Relaxed point defects in AgZnAlMgTe4 (I-4)

Each is one defect in a periodic cell, named by the atoms that it adds and removes. Nearby atoms may have rearranged, and its site needn't be the most stable one. Unless it was free, the lattice is the bulk crystal's, which may come from another functional.

Al in place of one Mg atom (Ag12Al13Mg11Te48Zn12, charge +1), relaxed in r2SCAN+rVV10:
96
Lattice="-9.4558 -9.4558 -6.1307 9.4558 -9.4558 -6.1307 6.3039 -6.3039 12.2614" pbc="T T T"
Te 1.584 -17.22 -10.741
Al 0.006 -15.773 -9.223
Te -1.47 -17.325 -7.691
Te 1.465 -14.219 -7.684
Zn 0.051 -12.628 -6.159
Ag 3.149 -22.053 -6.13
Ag -3.133 -15.769 -6.126
Ag 3.145 -15.766 -6.127
Zn -6.296 -12.612 -6.128
Zn 6.316 -12.6 -6.131
Ag -3.139 -9.457 -6.123
Te 4.662 -20.303 -4.605
Te 1.503 -17.383 -4.556
Te -1.505 -14.138 -4.558
Te 4.716 -14.069 -4.611
Te -4.656 -11.21 -4.605
Te 1.58 -11.157 -4.617
Te 7.894 -11.153 -4.597
Te 4.704 -7.758 -4.614
Te -1.591 -7.738 -4.603
Al 0 -15.76 -3.066
Mg 6.329 -15.753 -3.066
Al 3.123 -12.635 -3.114
Al 9.459 -12.587 -3.051
Mg -6.272 -9.474 -3.084
Mg 6.263 -9.488 -3.071
Mg -0.001 -9.437 -3.067
Al -3.155 -6.292 -3.06
Al 3.167 -6.297 -3.068
Al 3.126 -18.882 -3.017
Al -3.128 -12.634 -3.019
Te -1.624 -17.267 -1.579
Te 1.625 -14.261 -1.575
Te 1.688 -20.475 -1.522
Te 4.607 -17.334 -1.521
Te -4.6 -14.18 -1.515
Te 8.022 -14.163 -1.52
Te 4.548 -11.105 -1.526
Te -1.694 -11.042 -1.52
Te 10.916 -11.012 -1.514
Te -4.607 -7.865 -1.525
Te 1.709 -7.852 -1.531
Te -1.701 -4.743 -1.521
Te 4.615 -4.749 -1.509
Ag 6.303 -25.211 -0.001
Ag -0.003 -18.897 -0.005
Ag 6.32 -18.915 -0.005
Zn 3.142 -15.81 0.031
Zn 9.464 -15.764 -0.001
Zn -3.131 -15.715 0.028
Ag 0.003 -12.618 -0.015
Ag 6.292 -12.627 -0.007
Zn 3.138 -9.465 -0.012
Zn -3.154 -9.442 0.003
Zn 9.406 -9.444 -0.022
Ag 0.009 -6.294 0.007
Te 4.749 -20.617 1.513
Te 7.865 -17.207 1.523
Te 4.718 -14.317 1.526
Te 11.061 -14.32 1.517
Te 1.568 -10.922 1.516
Te 7.874 -10.916 1.511
Te -1.553 -8.009 1.522
Te 4.737 -8.004 1.511
Te 1.564 -4.582 1.541
Te 1.548 -17.219 1.553
Te -1.555 -14.284 1.553
Al 6.331 -9.434 3.013
Mg 3.159 -18.932 3.07
Mg 9.471 -18.903 3.054
Al 6.292 -15.78 3.063
Al 12.631 -15.759 3.052
Al 0.005 -15.744 3.091
Mg -3.18 -12.569 3.066
Mg 3.18 -12.579 3.086
Mg 9.462 -12.631 3.06
Al 0.002 -9.466 3.057
Mg 3.139 -6.308 3.064
Te -1.436 -17.316 4.618
Te 4.853 -17.349 4.621
Te 11.18 -17.32 4.591
Te 1.472 -14.188 4.611
Te 7.735 -14.205 4.591
Te 14.061 -14.191 4.595
Te -1.441 -11.021 4.599
Te 4.918 -10.963 4.606
Te 1.449 -7.906 4.598
Ag 9.457 -15.762 6.099
Zn 0.014 -12.603 6.132
Zn 6.319 -12.605 6.134
Zn 12.612 -12.616 6.132
Ag 3.163 -9.451 6.126
Te 4.747 -7.756 7.639
Te 1.602 -11.152 7.65
Te 7.903 -11.145 7.656
Mg 6.313 -9.454 9.21

One Ag vacancy (Ag11Al12Mg12Te48Zn12, charge -1), relaxed in r2SCAN+rVV10:
95
Lattice="-9.4558 -9.4558 -6.1307 9.4558 -9.4558 -6.1307 6.3039 -6.3039 12.2614" pbc="T T T"
Te 1.402 -17.314 -10.868
Al 0.039 -15.796 -9.247
Te -1.452 -17.315 -7.676
Te 1.447 -14.209 -7.675
Ag 3.165 -15.752 -6.134
Zn -0.002 -12.619 -6.143
Zn 6.364 -12.536 -6.076
Ag -3.165 -9.45 -6.125
Ag 3.165 -9.453 -6.126
Te 8.047 -11.052 -4.735
Te 4.719 -20.383 -4.579
Te 1.591 -17.463 -4.608
Te -1.599 -14.055 -4.604
Te 4.733 -14.037 -4.611
Te -4.741 -11.158 -4.607
Te 1.585 -11.166 -4.609
Te -1.593 -7.741 -4.6
Te 4.733 -7.745 -4.603
Al 3.145 -18.921 -3.066
Mg -0.006 -15.761 -3.067
Mg 6.303 -15.756 -3.064
Al -3.175 -12.6 -3.075
Al 3.159 -12.608 -3.07
Al 9.412 -12.566 -3.112
Mg -0.005 -9.455 -3.068
Mg 6.374 -9.503 -3.141
Mg -6.38 -9.403 -3.138
Al -3.158 -6.29 -3.053
Al 3.165 -6.301 -3.073
Te 4.617 -11.034 -1.556
Te -4.621 -7.882 -1.551
Te 1.719 -20.493 -1.519
Te 4.594 -17.352 -1.528
Te -4.605 -14.174 -1.527
Te 1.703 -14.165 -1.53
Te 8.015 -14.162 -1.539
Te -1.714 -11.049 -1.532
Te 10.901 -11.046 -1.542
Te 1.705 -7.862 -1.534
Te -1.714 -4.724 -1.525
Te 4.573 -4.718 -1.52
Zn 3.077 -3.093 -0.052
Zn 3.219 -22.117 -0.049
Ag 6.313 -18.917 -0.001
Zn 3.138 -15.769 0.004
Zn 9.468 -15.747 0.003
Ag -0.018 -12.617 0.008
Ag 6.297 -12.611 -0.012
Ag 12.598 -12.598 -0.008
Zn -3.178 -9.467 -0.004
Zn 3.157 -9.459 -0.013
Zn 9.453 -9.453 -0.02
Ag -0.01 -6.296 -0.005
Ag 6.298 -6.3 -0.024
Te 4.741 -20.618 1.528
Te 1.548 -17.208 1.543
Te 7.869 -17.2 1.529
Te -1.572 -14.314 1.543
Te 4.735 -14.311 1.527
Te 11.058 -14.309 1.543
Te 1.562 -10.904 1.519
Te 7.861 -10.901 1.524
Te -1.573 -8.015 1.518
Te 4.738 -8.004 1.523
Te 1.554 -4.592 1.528
Mg 3.149 -18.923 3.058
Mg 9.468 -18.91 3.073
Al -0.045 -15.801 3.111
Al 6.304 -15.754 3.069
Al 12.645 -15.716 3.117
Mg -3.208 -12.678 3.14
Mg 3.139 -12.613 3.078
Mg 9.458 -12.604 3.063
Al -0.016 -9.468 3.066
Al 6.301 -9.451 3.065
Mg 3.135 -6.297 3.057
Te 4.85 -17.316 4.602
Te 11.168 -17.321 4.602
Te 1.432 -14.196 4.601
Te 7.75 -14.189 4.613
Te -1.449 -11.037 4.602
Te 4.85 -11.009 4.606
Te 1.44 -7.901 4.599
Te 7.749 -7.896 4.61
Te -1.559 -17.164 4.735
Te 14.159 -14.351 4.739
Zn 6.31 -12.584 6.146
Ag 9.463 -9.467 6.13
Zn 6.29 -6.308 6.149
Zn -0.067 -12.675 6.182
Ag 3.137 -9.456 6.156
Te 1.562 -11.186 7.654
Te 7.885 -11.134 7.687
Te 4.704 -7.757 7.678
Mg 6.351 -9.387 9.274

Zn in place of one Al atom (Ag12Al11Mg12Te48Zn13, charge -1), relaxed in r2SCAN+rVV10:
96
Lattice="-9.4558 -9.4558 -6.1307 9.4558 -9.4558 -6.1307 6.3039 -6.3039 12.2614" pbc="T T T"
Te 1.564 -17.222 -10.732
Zn -0.002 -15.77 -9.192
Te -1.463 -17.332 -7.655
Te 1.46 -14.203 -7.658
Zn 0.046 -12.634 -6.156
Ag 3.151 -15.738 -6.129
Zn 6.308 -12.598 -6.127
Ag -3.145 -9.465 -6.137
Ag 3.155 -9.452 -6.121
Te 4.707 -20.359 -4.594
Te 1.582 -17.472 -4.623
Te 4.73 -14.053 -4.59
Te -1.587 -14.049 -4.611
Te -4.712 -11.168 -4.602
Te 7.894 -11.152 -4.611
Te 1.584 -11.15 -4.593
Te -1.595 -7.749 -4.599
Te 4.712 -7.748 -4.605
Al 3.132 -18.899 -3.07
Mg 0 -15.762 -3.084
Mg 6.311 -15.756 -3.061
Al -3.147 -12.615 -3.074
Al 3.149 -12.605 -3.071
Al 9.453 -12.591 -3.064
Mg 0.001 -9.455 -3.063
Mg -6.325 -9.441 -3.095
Al -3.171 -6.303 -3.063
Al 3.164 -6.303 -3.062
Mg 6.319 -9.437 -3.038
Te 1.688 -20.471 -1.54
Te 4.603 -17.343 -1.547
Te -4.606 -14.164 -1.528
Te 1.699 -14.167 -1.53
Te 8.014 -14.164 -1.524
Te 4.593 -11.054 -1.531
Te -1.706 -11.048 -1.529
Te 10.898 -11.043 -1.521
Te -4.605 -7.869 -1.521
Te 1.704 -7.86 -1.524
Te -1.711 -4.748 -1.525
Te 4.605 -4.747 -1.517
Zn 3.158 -22.014 0.027
Ag 6.282 -18.915 0.005
Zn 3.152 -15.766 -0.01
Zn 9.451 -15.764 0.005
Ag -0.006 -12.609 0.002
Ag 6.297 -12.611 -0.003
Ag 12.598 -12.601 -0.003
Zn -3.162 -9.461 -0.002
Zn 3.151 -9.462 -0.004
Zn 9.401 -9.447 -0.016
Ag -0.006 -6.305 0.005
Ag 6.312 -6.332 0.002
Zn 3.154 -3.153 -0.006
Te 4.739 -20.608 1.526
Te 1.558 -17.2 1.527
Te 7.869 -17.21 1.527
Te -1.575 -14.31 1.533
Te 4.741 -14.32 1.524
Te 11.041 -14.31 1.525
Te 1.559 -10.904 1.53
Te 7.855 -10.918 1.546
Te -1.567 -8.016 1.527
Te 4.718 -8.007 1.542
Te 1.558 -4.595 1.529
Mg 3.173 -18.935 3.037
Mg 9.436 -18.929 3.108
Al 0 -15.759 3.07
Al 6.301 -15.775 3.068
Al 12.606 -15.742 3.079
Mg -3.158 -12.601 3.092
Mg 3.156 -12.611 3.064
Mg 9.451 -12.611 3.069
Al -0.012 -9.465 3.076
Al 6.292 -9.458 3.065
Mg 3.138 -6.303 3.075
Te -1.454 -17.333 4.588
Te 4.86 -17.329 4.609
Te 11.166 -17.311 4.605
Te 1.46 -14.196 4.593
Te 7.75 -14.208 4.602
Te 14.04 -14.19 4.614
Te -1.436 -11.018 4.62
Te 4.847 -11.012 4.615
Te 1.44 -7.899 4.607
Te 7.745 -7.892 4.599
Ag -3.133 -15.746 6.125
Zn 6.302 -12.615 6.126
Ag 3.141 -9.455 6.146
Ag 9.45 -9.452 6.13
Zn 6.296 -6.302 6.127
Zn -0.017 -12.655 6.16
Te 1.579 -11.16 7.658
Te 7.889 -11.166 7.656
Te 4.707 -7.741 7.663
Mg 6.294 -9.46 9.194

Mg in place of one Al atom (Ag12Al11Mg13Te48Zn12, charge -1), relaxed in r2SCAN+rVV10:
96
Lattice="-9.4558 -9.4558 -6.1307 9.4558 -9.4558 -6.1307 6.3039 -6.3039 12.2614" pbc="T T T"
Te 1.623 -17.284 -10.797
Mg -0.006 -15.762 -9.194
Te 1.523 -14.14 -7.592
Ag 3.171 -15.751 -6.089
Zn 0.058 -12.601 -6.12
Zn 6.309 -12.602 -6.125
Ag -3.144 -9.476 -6.132
Ag 3.161 -9.449 -6.117
Te 4.7 -20.362 -4.593
Te 1.566 -17.48 -4.625
Te -1.581 -14.045 -4.607
Te 4.74 -14.046 -4.57
Te -4.71 -11.178 -4.6
Te 7.893 -11.159 -4.605
Te 1.588 -11.124 -4.562
Te -1.599 -7.758 -4.595
Te 4.719 -7.736 -4.61
Al 3.123 -18.901 -3.074
Mg -0.006 -15.765 -3.083
Mg 6.319 -15.759 -3.058
Al -3.145 -12.618 -3.073
Al 3.144 -12.608 -3.057
Al 9.451 -12.597 -3.054
Mg -6.318 -9.461 -3.088
Al -3.178 -6.312 -3.063
Al 3.165 -6.302 -3.06
Mg 6.291 -9.46 -3.043
Mg -0.004 -9.443 -3.04
Te 1.652 -20.47 -1.57
Te 4.594 -17.336 -1.563
Te -4.606 -14.163 -1.527
Te 1.692 -14.176 -1.526
Te 8.016 -14.173 -1.515
Te 4.585 -11.065 -1.516
Te -1.711 -11.05 -1.524
Te 10.892 -11.045 -1.511
Te -4.612 -7.873 -1.515
Te 1.708 -7.852 -1.513
Te 7.923 -7.938 -1.471
Te -1.719 -4.754 -1.527
Te 4.605 -4.749 -1.511
Zn 3.128 -21.991 -0.011
Ag 6.294 -18.898 -0.028
Zn 3.146 -15.774 -0.011
Zn 9.449 -15.777 0.012
Ag -0.013 -12.615 0.003
Ag 6.295 -12.625 0
Ag 12.596 -12.607 -0.001
Zn -3.169 -9.465 -0.001
Zn 3.147 -9.462 0.003
Zn 9.382 -9.476 0.009
Ag -0.01 -6.302 0.009
Ag 6.29 -6.323 0.036
Zn 3.152 -3.155 -0.007
Te 4.67 -20.538 1.469
Te 1.545 -17.201 1.523
Te 7.871 -17.222 1.532
Te -1.585 -14.313 1.534
Te 4.746 -14.34 1.519
Te 11.042 -14.32 1.525
Te 1.556 -10.91 1.528
Te -1.569 -8.021 1.525
Te 1.555 -4.593 1.533
Te 7.843 -10.945 1.568
Te 4.701 -8.011 1.565
Mg 3.17 -12.615 3.048
Mg 3.151 -18.913 3.051
Mg 9.465 -18.917 3.111
Al -0.006 -15.761 3.064
Al 6.302 -15.788 3.07
Al 12.613 -15.74 3.081
Mg -3.161 -12.602 3.089
Mg 9.438 -12.637 3.067
Al -0.012 -9.47 3.073
Al 6.285 -9.466 3.074
Mg 3.13 -6.3 3.087
Te -1.456 -17.349 4.571
Te 4.865 -17.337 4.618
Te 11.176 -17.302 4.613
Te 1.488 -14.209 4.565
Te 7.745 -14.223 4.609
Te 14.037 -14.179 4.617
Te -1.435 -11.026 4.616
Te 4.842 -11.02 4.623
Te 1.438 -7.908 4.61
Te 7.736 -7.892 4.598
Zn 0.01 -12.669 6.117
Zn 6.297 -12.626 6.129
Ag 9.439 -9.453 6.129
Zn 6.289 -6.304 6.127
Ag 3.137 -9.462 6.152
Te 1.573 -11.173 7.656
Te 7.886 -11.174 7.653
Te 4.705 -7.744 7.664
Mg 6.287 -9.472 9.187
Ag 6.302 -6.322 12.229

Ag in place of one Zn atom (Ag13Al12Mg12Te48Zn11, charge -1), relaxed in r2SCAN+rVV10:
96
Lattice="-9.4558 -9.4558 -6.1307 9.4558 -9.4558 -6.1307 6.3039 -6.3039 12.2614" pbc="T T T"
Te 1.546 -17.201 -10.732
Al -0.057 -15.755 -9.211
Te -1.505 -17.276 -7.725
Te 1.433 -14.221 -7.664
Ag 3.174 -15.748 -6.123
Zn -0.01 -12.642 -6.136
Zn 6.33 -12.6 -6.12
Ag 3.142 -9.492 -6.133
Ag 9.451 -9.454 -6.128
Te 4.693 -20.36 -4.596
Te -1.583 -14.089 -4.591
Te 4.73 -14.039 -4.601
Te -4.697 -11.179 -4.629
Te 1.575 -11.186 -4.603
Te 7.918 -11.173 -4.599
Te -1.594 -7.766 -4.595
Te 4.689 -7.753 -4.633
Te 1.649 -17.403 -4.543
Al 3.162 -18.858 -3.053
Mg 6.315 -15.747 -3.061
Al -3.148 -12.629 -3.076
Al 3.158 -12.607 -3.057
Al 9.515 -12.625 -3.08
Mg -6.323 -9.492 -3.089
Mg -0.002 -9.476 -3.063
Mg 6.317 -9.434 -3.094
Al -3.168 -6.321 -3.062
Al 3.147 -6.31 -3.076
Mg 0.026 -15.786 -3.039
Te 10.96 -11.109 -1.586
Te 1.716 -20.462 -1.539
Te 4.641 -17.334 -1.5
Te -4.586 -14.192 -1.531
Te 1.709 -14.151 -1.503
Te 8.022 -14.161 -1.539
Te -1.717 -11.055 -1.527
Te 4.612 -11.036 -1.543
Te -4.621 -7.883 -1.54
Te 1.711 -7.887 -1.541
Te -1.714 -4.754 -1.536
Te 4.589 -4.747 -1.543
Ag 6.342 -18.903 -0.001
Zn 3.154 -15.765 0.001
Zn 9.454 -15.746 0
Ag -0.009 -12.602 0.014
Ag 6.284 -12.625 -0.01
Zn -3.179 -9.47 -0.002
Zn 3.176 -9.454 0.003
Ag 9.45 -9.462 0.015
Ag -0.016 -6.336 -0.023
Ag 6.297 -6.311 -0.007
Zn 3.148 -3.168 -0.006
Te 4.739 -20.582 1.485
Te 1.552 -17.212 1.525
Te 7.884 -17.203 1.544
Te -1.575 -14.321 1.529
Te 4.728 -14.327 1.538
Te 11.035 -14.303 1.542
Te 1.569 -10.9 1.529
Te -1.576 -8.021 1.521
Te 4.759 -8.027 1.544
Te 1.567 -4.655 1.487
Te 7.798 -10.978 1.591
Mg 3.144 -18.922 3.053
Mg 9.441 -18.926 3.09
Al -0.006 -15.765 3.065
Al 6.298 -15.767 3.069
Al 12.595 -15.754 3.068
Mg -3.172 -12.607 3.056
Mg 3.15 -12.615 3.072
Mg 9.428 -12.595 3.086
Al 0 -9.455 3.06
Al 6.292 -9.524 3.087
Mg 3.164 -6.322 3.056
Te -1.453 -17.324 4.603
Te 4.854 -17.342 4.595
Te 11.169 -17.336 4.606
Te 1.439 -14.203 4.604
Te 7.741 -14.225 4.621
Te 14.046 -14.2 4.607
Te -1.443 -11.028 4.588
Te 1.439 -7.891 4.605
Te 7.742 -7.925 4.604
Te 4.805 -11.028 4.652
Ag 3.161 -15.765 6.115
Zn -0.019 -12.621 6.133
Zn 6.291 -12.624 6.128
Zn 12.595 -12.596 6.126
Ag 9.457 -9.472 6.128
Zn 6.309 -6.331 6.12
Ag 3.155 -3.179 6.122
Ag 3.118 -9.449 6.16
Te 1.566 -11.172 7.672
Te 7.88 -11.168 7.655
Te 4.705 -7.751 7.667
Mg 6.298 -9.462 9.197
